Relaxed structures: Cmcm Sr2Ta2O7(010) on Fm-3m Rb2PbCl6(110)

3 cells of Sr2Ta2O7(010) on 1 of Rb2PbCl6(110), with [10-1] along [1-10]; the film is strained by +4.7% and +2.9% in the plane and −2.4% along its normal. The learned potential PET-MAD placed the film on the substrate, for up to three pairs of terminations. DFT then relaxed up to 6 Å on each side of the interface, with the rest of the substrate held and the rest of the film rigid, and the same atoms of each slab alone.

The interface (42 Cl, 84 O, 7 Pb, 14 Rb, 24 Sr and 24 Ta atoms), relaxed in r2SCAN+rVV10:
195
Lattice="7.1708 0 0 0 10.141 0 0 0 64.8" pbc="T T F"
Cl 5.288 0.001 6.587
Cl 1.875 10.137 6.59
Pb 7.167 -0.001 8.239
Cl 0 2.538 8.344
Cl 7.161 7.599 8.346
Rb 3.583 2.333 8.533
Rb 3.583 7.805 8.529
Cl 5.423 0.001 10.132
Cl 1.818 5.074 10.078
Cl 5.345 5.066 10.072
Cl 1.743 10.139 10.131
Cl 3.578 2.534 11.934
Rb 7.17 2.511 11.913
Pb 3.586 5.071 11.911
Rb 0.001 7.626 11.912
Cl 3.59 7.607 11.934
Cl 1.791 0 13.705
Cl 5.379 0 13.705
Cl 1.794 5.071 13.702
Cl 5.377 5.071 13.702
Pb 0 0 15.496
Cl 0 2.533 15.496
Rb 3.585 2.535 15.496
Cl 0 7.608 15.496
Rb 3.585 7.606 15.496
Cl 1.791 0 17.287
Cl 5.379 0 17.287
Cl 1.794 5.071 17.29
Cl 5.377 5.071 17.29
Rb 0 2.535 19.081
Cl 3.585 2.537 19.081
Pb 3.585 5.071 19.081
Rb 0 7.606 19.081
Cl 3.585 7.604 19.081
Cl 1.791 0 20.875
Cl 5.379 0 20.875
Cl 1.794 5.071 20.873
Cl 5.377 5.071 20.873
Pb 0 0 22.667
Cl 0 2.533 22.667
Rb 3.585 2.535 22.667
Cl 0 7.608 22.667
Rb 3.585 7.606 22.667
Cl 1.791 0 24.458
Cl 5.379 0 24.458
Cl 1.794 5.071 24.461
Cl 5.377 5.071 24.461
Cl 3.614 2.492 26.16
Rb 7.166 2.547 26.191
Rb 7.155 7.634 26.204
Pb 3.585 5.005 26.267
Cl 3.556 7.56 26.3
Cl 5.452 0.206 28.093
Cl 1.748 0.32 28.117
Cl 1.807 4.903 28.094
Cl 5.364 4.98 28.089
Cl 0.126 7.593 29.571
Rb 3.518 7.662 29.618
Pb 0.008 10.097 29.959
Rb 3.586 2.396 30.077
Cl 6.986 2.473 30.563
Cl 5.162 9.709 31.455
Cl 1.905 10.051 31.581
Sr 0.116 2.056 33.864
O 2.462 2.94 33.914
O 4.857 1.322 34.012
O 0.011 4.591 34.006
O 4.795 6.309 33.984
O 2.401 7.964 34.032
O 0.002 9.67 34.028
Sr 4.826 8.88 34.433
Sr 2.449 5.483 34.641
Ta 3.651 2.167 35.09
Ta 6.026 5.512 35.089
Ta 1.258 8.901 35.116
O 2.423 0.369 35.373
O 4.691 3.832 35.436
O 7.164 7.123 35.419
O 2.351 2.922 36.748
O 4.714 1.238 36.786
O 7.104 4.641 36.795
O 4.728 6.305 36.754
O 2.324 7.987 36.786
O 7.151 9.649 36.788
Sr 2.439 0.496 37.966
Ta 6.011 0.474 37.972
Ta 1.213 3.841 37.972
Sr 4.826 3.86 37.98
Sr 0.044 7.236 37.976
Ta 3.617 7.233 37.988
O 2.336 5.43 38.13
O 4.723 8.82 38.142
O 7.12 2.057 38.159
O 4.707 1.198 39.432
O 2.317 2.894 39.443
O 7.097 4.578 39.432
O 4.707 6.274 39.443
O 2.317 7.959 39.432
O 7.097 9.655 39.443
O 2.324 0.358 40.706
O 4.715 3.739 40.706
O 7.105 7.119 40.706
Ta 3.605 2.148 40.897
Sr 0.031 2.154 40.875
Sr 2.421 5.534 40.875
Ta 5.995 5.528 40.897
Ta 1.214 8.909 40.897
Sr 4.812 8.915 40.875
O 4.763 1.213 42.094
O 2.321 2.899 42.104
O 7.153 4.593 42.094
O 4.711 6.28 42.104
O 2.373 7.973 42.094
O 7.102 9.66 42.104
O 7.124 2.063 43.431
O 2.344 5.443 43.431
O 4.734 8.824 43.431
Ta 6.02 0.489 43.695
Ta 1.239 3.869 43.695
Ta 3.63 7.25 43.695
O 4.826 1.18 44.944
O 2.307 2.999 44.944
O 0.046 4.561 44.944
O 4.697 6.379 44.944
O 2.436 7.941 44.944
O 7.087 9.759 44.944
Sr 2.382 0.414 45.032
Sr 4.773 3.794 45.032
Sr 7.163 7.175 45.032
Sr 5.938 0.374 47.099
Sr 1.157 3.755 47.099
Sr 3.547 7.135 47.099
O 1.23 1.17 47.188
O 5.88 2.989 47.192
O 3.62 4.551 47.188
O 1.099 6.369 47.192
O 6.01 7.931 47.188
O 3.49 9.749 47.192
Ta 2.299 0.304 48.438
Ta 4.689 3.684 48.438
Ta 7.079 7.064 48.438
O 3.568 2.107 48.703
O 5.958 5.487 48.703
O 1.178 8.868 48.703
O 1.2 1.243 50.043
O 5.924 2.932 50.04
O 3.59 4.623 50.043
O 1.144 6.312 50.04
O 5.98 8.003 50.043
O 3.534 9.693 50.04
Ta 0.031 2.165 51.24
Ta 2.422 5.545 51.24
Ta 4.812 8.925 51.24
Sr 3.586 2.108 51.26
Sr 5.976 5.488 51.26
Sr 1.195 8.868 51.26
O 5.916 0.363 51.436
O 1.136 3.744 51.436
O 3.526 7.124 51.436
O 1.122 1.204 52.707
O 5.902 2.888 52.696
O 3.512 4.584 52.707
O 1.122 6.269 52.696
O 5.902 7.964 52.707
O 3.512 9.649 52.696
O 3.52 2.048 53.97
O 5.91 5.429 53.97
O 1.129 8.809 53.97
Ta 2.42 0.471 54.156
Sr 6.035 0.497 54.173
Sr 1.255 3.877 54.173
Ta 4.81 3.852 54.156
Ta 0.029 7.232 54.156
Sr 3.645 7.257 54.173
O 1.14 1.221 55.364
O 5.936 2.904 55.368
O 3.53 4.601 55.364
O 1.155 6.285 55.368
O 5.921 7.981 55.364
O 3.546 9.665 55.368
O 5.95 0.397 56.737
O 1.169 3.777 56.737
O 3.56 7.157 56.737
Ta 0.047 2.166 57.057
Ta 2.437 5.546 57.057
Ta 4.828 8.927 57.057
Sr 3.623 2.133 57.686
Sr 6.013 5.513 57.686
Sr 1.233 8.893 57.686
O 1.21 1.256 58.134
O 5.972 2.953 58.14
O 3.6 4.636 58.134
O 1.191 6.333 58.14
O 5.99 8.016 58.134
O 3.582 9.714 58.14

The strained slab of Cmcm Sr2Ta2O7(010) alone (84 O, 24 Sr and 24 Ta atoms), relaxed in r2SCAN+rVV10:
132
Lattice="7.1708 0 0 0 10.141 0 0 0 38.4" pbc="T T F"
O 2.577 2.789 7.089
O 4.967 6.17 7.089
O 0.187 9.549 7.089
O 4.988 1.117 7.261
O 0.206 4.494 7.259
O 2.598 7.876 7.258
Sr 0.298 1.912 7.588
Sr 2.686 5.294 7.582
Sr 5.079 8.675 7.591
Ta 3.776 2.033 8.257
Ta 6.167 5.413 8.257
Ta 1.387 8.792 8.256
O 2.416 0.345 8.576
O 4.804 3.728 8.577
O 0.027 7.105 8.575
O 2.285 2.927 9.87
O 4.679 6.311 9.871
O 7.064 9.688 9.869
O 4.663 1.264 10.023
O 7.053 4.643 10.022
O 2.273 8.024 10.022
Sr 2.442 0.457 11.145
Ta 1.222 3.826 11.15
Sr 4.833 3.837 11.145
Sr 0.051 7.218 11.144
Ta 6.002 0.446 11.15
Ta 3.612 7.207 11.15
O 7.109 2.037 11.315
O 2.329 5.417 11.314
O 4.717 8.799 11.316
O 4.687 1.185 12.604
O 2.296 2.88 12.615
O 7.077 4.565 12.604
O 4.687 6.261 12.615
O 2.297 7.945 12.604
O 7.077 9.641 12.615
O 2.304 0.345 13.878
O 4.695 3.725 13.878
O 7.085 7.105 13.878
Sr 0.011 2.14 14.047
Sr 2.401 5.521 14.047
Sr 4.792 8.901 14.047
Ta 3.584 2.135 14.069
Ta 5.975 5.515 14.069
Ta 1.194 8.895 14.069
O 4.743 1.199 15.266
O 2.301 2.886 15.276
O 7.133 4.58 15.266
O 4.691 6.266 15.276
O 2.353 7.96 15.266
O 7.081 9.646 15.276
O 7.104 2.049 16.604
O 2.324 5.43 16.604
O 4.714 8.81 16.604
Ta 6 0.475 16.867
Ta 1.219 3.856 16.867
Ta 3.61 7.236 16.867
O 4.806 1.167 18.116
O 2.286 2.985 18.116
O 0.026 4.547 18.116
O 4.677 6.366 18.116
O 2.416 7.927 18.116
O 7.067 9.746 18.116
Sr 2.362 0.401 18.204
Sr 4.753 3.781 18.204
Sr 7.143 7.161 18.204
Sr 5.917 0.361 20.272
Sr 1.137 3.741 20.272
Sr 3.527 7.121 20.272
O 1.209 1.157 20.361
O 5.86 2.975 20.364
O 3.6 4.537 20.361
O 1.079 6.356 20.364
O 5.99 7.917 20.361
O 3.469 9.736 20.364
Ta 2.278 0.29 21.611
Ta 4.669 3.671 21.611
Ta 7.059 7.051 21.611
O 3.548 2.094 21.875
O 5.938 5.474 21.875
O 1.157 8.854 21.875
O 1.179 1.229 23.215
O 5.904 2.918 23.212
O 3.57 4.61 23.215
O 1.124 6.299 23.212
O 5.96 7.99 23.215
O 3.514 9.679 23.212
Sr 3.565 2.094 24.432
Ta 0.011 2.151 24.412
Ta 2.402 5.532 24.412
Sr 5.956 5.475 24.432
Sr 1.175 8.855 24.432
Ta 4.792 8.912 24.412
O 5.896 0.35 24.608
O 1.116 3.73 24.608
O 3.506 7.11 24.608
O 1.101 1.19 25.879
O 5.882 2.875 25.868
O 3.492 4.571 25.879
O 1.102 6.255 25.868
O 5.882 7.951 25.879
O 3.492 9.635 25.868
O 3.499 2.035 27.142
O 5.89 5.415 27.142
O 1.109 8.796 27.142
Ta 2.4 0.458 27.328
Sr 6.015 0.483 27.345
Ta 4.79 3.838 27.328
Sr 1.235 3.864 27.345
Ta 0.009 7.218 27.328
Sr 3.625 7.244 27.345
O 1.12 1.207 28.536
O 5.916 2.891 28.54
O 3.51 4.588 28.536
O 1.135 6.271 28.54
O 5.9 7.968 28.536
O 3.525 9.652 28.54
O 5.93 0.383 29.909
O 1.149 3.763 29.909
O 3.54 7.144 29.909
Ta 0.027 2.152 30.229
Ta 2.417 5.533 30.229
Ta 4.808 8.913 30.229
Sr 3.603 2.119 30.858
Sr 5.993 5.499 30.858
Sr 1.212 8.88 30.858
O 1.19 1.242 31.306
O 5.952 2.939 31.312
O 3.58 4.622 31.306
O 1.171 6.32 31.312
O 5.97 8.003 31.306
O 3.561 9.7 31.312
